Relaxed surfaces of ScAlAu2 (Fm-3m)

Miller indices refer to the conventional cell with roughly a = 6.5 Å. A slab's termination, or an adsorbate's site, needn't be the most stable one. Unless it was free, the lattice is the bulk crystal's, which may come from another functional.

A (110) slab (4 Al, 8 Au and 4 Sc atoms), relaxed in r2SCAN:
16
Lattice="4.6311 0 0 0 6.5494 0 0 0 21.8467" pbc="T T F"
Sc 0 0 7.351
Au 2.316 1.647 7.504
Au 2.316 4.903 7.504
Al 0 3.275 7.591
Au 0 1.557 9.742
Au 0 4.993 9.742
Al 2.316 0 9.761
Sc 2.316 3.275 9.762
Sc 0 0 12.085
Au 2.316 1.718 12.105
Al 0 3.275 12.086
Au 2.316 4.831 12.105
Al 2.316 0 14.256
Au 0 1.628 14.342
Au 0 4.921 14.342
Sc 2.316 3.275 14.496

A (110) slab with H added as an adsorbate (8 Al, 16 Au, 1 H and 8 Sc atoms), relaxed in r2SCAN with the first 16 atoms held:
33
Lattice="4.6311 6.5494 0 -4.6311 6.5494 0 0 0 21.8467" pbc="T T F"
Sc 0 0 6.101
Sc 0 6.549 6.101
Al 0 3.275 6.341
Au -2.316 4.903 6.254
Au 2.316 4.903 6.254
Au -2.316 8.196 6.254
Au 2.316 8.196 6.254
Al 0 9.824 6.341
Au 0 1.557 8.492
Sc -2.316 3.275 8.512
Sc 2.316 3.275 8.512
Au 0 4.993 8.492
Al -2.316 6.549 8.511
Al 2.316 6.549 8.511
Au 0 8.106 8.492
Au 0 11.542 8.492
Al 0.002 9.823 10.619
Al -0.001 3.314 10.765
Au -2.246 4.894 10.804
Au 2.245 4.894 10.803
Sc 0 6.631 10.906
Au -2.377 8.242 10.86
Au 2.377 8.243 10.864
Sc 0 13.032 10.95
Au 0.004 1.969 13.03
Al -2.303 6.563 13.04
Al 2.302 6.557 13.04
Au 0.007 4.794 13.097
Sc -1.913 9.894 13.122
Sc 1.922 9.897 13.128
Au 0 12.111 13.529
Au 0.002 7.631 13.576
H 0 9.247 14.239

A (110) slab with H added as an adsorbate (8 Al, 16 Au, 1 H and 8 Sc atoms), relaxed in r2SCAN with the first 16 atoms held:
33
Lattice="4.6311 6.5494 0 -4.6311 6.5494 0 0 0 21.8467" pbc="T T F"
Sc 0 0 6.101
Sc 0 6.549 6.101
Al 0 3.275 6.341
Au -2.316 4.903 6.254
Au 2.316 4.903 6.254
Au -2.316 8.196 6.254
Au 2.316 8.196 6.254
Al 0 9.824 6.341
Au 0 1.557 8.492
Sc -2.316 3.275 8.512
Sc 2.316 3.275 8.512
Au 0 4.993 8.492
Al -2.316 6.549 8.511
Al 2.316 6.549 8.511
Au 0 8.106 8.492
Au 0 11.542 8.492
Al -0.001 3.275 10.624
Au -2.391 4.882 10.826
Au 2.389 4.881 10.827
Au -2.242 8.218 10.827
Au 2.24 8.217 10.826
Al -0.001 9.824 10.77
Sc -0.001 0.077 10.932
Sc -0.001 6.472 10.932
Sc -2.01 3.275 13.131
Sc 2.013 3.275 13.131
Al -2.318 6.549 13.052
Al 2.313 6.55 13.052
Au 0.001 8.388 13.057
Au 0.001 11.26 13.057
Au -0.003 1.185 13.487
Au -0.003 5.364 13.487
H 0.004 3.275 14.068

A (110) slab with H added as an adsorbate (8 Al, 16 Au, 1 H and 8 Sc atoms), relaxed in r2SCAN with the first 16 atoms held:
33
Lattice="4.6311 6.5494 0 -4.6311 6.5494 0 0 0 21.8467" pbc="T T F"
Sc 0 0 6.101
Sc 0 6.549 6.101
Al 0 3.275 6.341
Au -2.316 4.903 6.254
Au 2.316 4.903 6.254
Au -2.316 8.196 6.254
Au 2.316 8.196 6.254
Al 0 9.824 6.341
Au 0 1.557 8.492
Sc -2.316 3.275 8.512
Sc 2.316 3.275 8.512
Au 0 4.993 8.492
Al -2.316 6.549 8.511
Al 2.316 6.549 8.511
Au 0 8.106 8.492
Au 0 11.542 8.492
Al 0.006 3.264 10.633
Au -2.429 4.886 10.747
Al -0.035 9.83 10.747
Au 2.382 4.884 10.843
Au 2.192 8.176 10.754
Sc -0.034 0.089 10.912
Au -2.286 8.193 10.893
Sc -0.036 6.447 10.958
Au 0.077 8.429 13.022
Au 0.084 11.269 13.036
Sc -1.96 3.301 13.077
Al -2.346 6.542 13.059
Al 2.278 6.594 13.064
Sc 2.027 3.293 13.152
Au -0.022 5.457 13.53
Au -0.128 1.073 13.611
H -3.06 8.031 14.204

A (110) slab with H added as an adsorbate (8 Al, 16 Au, 1 H and 8 Sc atoms), relaxed in r2SCAN with the first 16 atoms held:
33
Lattice="4.6311 6.5494 0 -4.6311 6.5494 0 0 0 21.8467" pbc="T T F"
Sc 0 0 6.101
Sc 0 6.549 6.101
Al 0 3.275 6.341
Au -2.316 4.903 6.254
Au 2.316 4.903 6.254
Au -2.316 8.196 6.254
Au 2.316 8.196 6.254
Al 0 9.824 6.341
Au 0 1.557 8.492
Sc -2.316 3.275 8.512
Sc 2.316 3.275 8.512
Au 0 4.993 8.492
Al -2.316 6.549 8.511
Al 2.316 6.549 8.511
Au 0 8.106 8.492
Au 0 11.542 8.492
Al 0 3.275 10.741
Al 0 9.824 10.741
Au 2.316 4.835 10.84
Sc -4.616 6.549 10.827
Sc -0.015 6.549 10.827
Au 2.316 8.264 10.84
Au -2.316 4.812 10.947
Au -2.316 8.286 10.947
Au -0.038 1.716 13
Au 0.038 4.834 13
Al -2.316 6.549 13.049
Al 2.316 6.549 12.979
Au 0.038 8.265 13
Au -0.038 11.383 13
Sc 2.316 3.288 13.301
Sc 2.316 9.811 13.301
H -2.316 6.549 14.663

A (110) slab with CO added as an adsorbate (8 Al, 16 Au, 1 C, 1 O and 8 Sc atoms), relaxed in r2SCAN with the first 16 atoms held:
34
Lattice="4.6311 6.5494 0 -4.6311 6.5494 0 0 0 21.8467" pbc="T T F"
Sc 0 0 6.101
Sc 0 6.549 6.101
Al 0 3.275 6.341
Au -2.316 4.903 6.254
Au 2.316 4.903 6.254
Au -2.316 8.196 6.254
Au 2.316 8.196 6.254
Al 0 9.824 6.341
Au 0 1.557 8.492
Sc -2.316 3.275 8.512
Sc 2.316 3.275 8.512
Au 0 4.993 8.492
Al -2.316 6.549 8.511
Al 2.316 6.549 8.511
Au 0 8.106 8.492
Au 0 11.542 8.492
Al 0.002 3.274 10.64
Au 2.275 8.273 10.844
Al -0.002 9.823 10.773
Sc -0.007 0.032 10.888
Au -2.355 4.819 10.851
Au 2.33 4.805 10.886
Sc -0.006 6.516 10.883
Au -2.298 8.284 10.875
Al -2.372 6.524 12.971
Al 2.254 6.572 12.971
Au -0.001 8.39 13.057
Au -0.001 11.244 13.057
Sc -1.989 3.264 13.28
Au -0.064 1.071 13.414
Sc 2.066 3.264 13.368
Au -0.064 5.452 13.395
C -0.133 3.262 14.418
O 0.915 3.266 15.113

A (110) slab with CO added as an adsorbate (8 Al, 16 Au, 1 C, 1 O and 8 Sc atoms), relaxed in r2SCAN with the first 16 atoms held:
34
Lattice="4.6311 6.5494 0 -4.6311 6.5494 0 0 0 21.8467" pbc="T T F"
Sc 0 0 6.101
Sc 0 6.549 6.101
Al 0 3.275 6.341
Au -2.316 4.903 6.254
Au 2.316 4.903 6.254
Au -2.316 8.196 6.254
Au 2.316 8.196 6.254
Al 0 9.824 6.341
Au 0 1.557 8.492
Sc -2.316 3.275 8.512
Sc 2.316 3.275 8.512
Au 0 4.993 8.492
Al -2.316 6.549 8.511
Al 2.316 6.549 8.511
Au 0 8.106 8.492
Au 0 11.542 8.492
Al -0.005 3.299 10.665
Sc -0.002 0.053 10.816
Au -2.343 4.91 10.788
Au 2.321 4.914 10.801
Al -0.009 9.875 10.761
Sc -0.016 6.587 10.932
Au -2.331 8.437 11.03
Au 2.284 8.402 10.956
Al -2.438 6.6 12.966
Al 2.331 6.637 12.962
Au -0.05 1.442 13.132
Au -0.003 8.591 13.074
Au -0.014 11.447 13.074
Sc -2.006 3.53 13.318
Sc 2.064 3.525 13.411
Au -0.068 5.742 13.538
C -0.142 3.564 14.443
O 0.899 3.498 15.144

A (110) slab (8 Al, 16 Au and 8 Sc atoms), relaxed in r2SCAN with the first 16 atoms held:
32
Lattice="4.6311 6.5494 0 -4.6311 6.5494 0 0 0 21.8467" pbc="T T F"
Sc 0 0 6.101
Sc 0 6.549 6.101
Al 0 3.275 6.341
Au -2.316 4.903 6.254
Au 2.316 4.903 6.254
Au -2.316 8.196 6.254
Au 2.316 8.196 6.254
Al 0 9.824 6.341
Au 0 1.557 8.492
Sc -2.316 3.275 8.512
Sc 2.316 3.275 8.512
Au 0 4.993 8.492
Al -2.316 6.549 8.511
Al 2.316 6.549 8.511
Au 0 8.106 8.492
Au 0 11.542 8.492
Al 0.01 9.824 10.628
Al 0.011 3.274 10.752
Au -2.225 4.879 10.82
Au 2.254 4.877 10.82
Au -2.378 8.22 10.819
Au 2.407 8.218 10.818
Sc 0.013 6.642 10.932
Sc 0.014 13.006 10.932
Au 0.021 1.85 13.04
Au 0.021 4.697 13.039
Al -2.301 6.549 13.068
Al 2.331 6.549 13.068
Sc -1.987 9.823 13.135
Sc 2.023 9.822 13.13
Au 0.016 7.679 13.495
Au 0.017 11.966 13.493
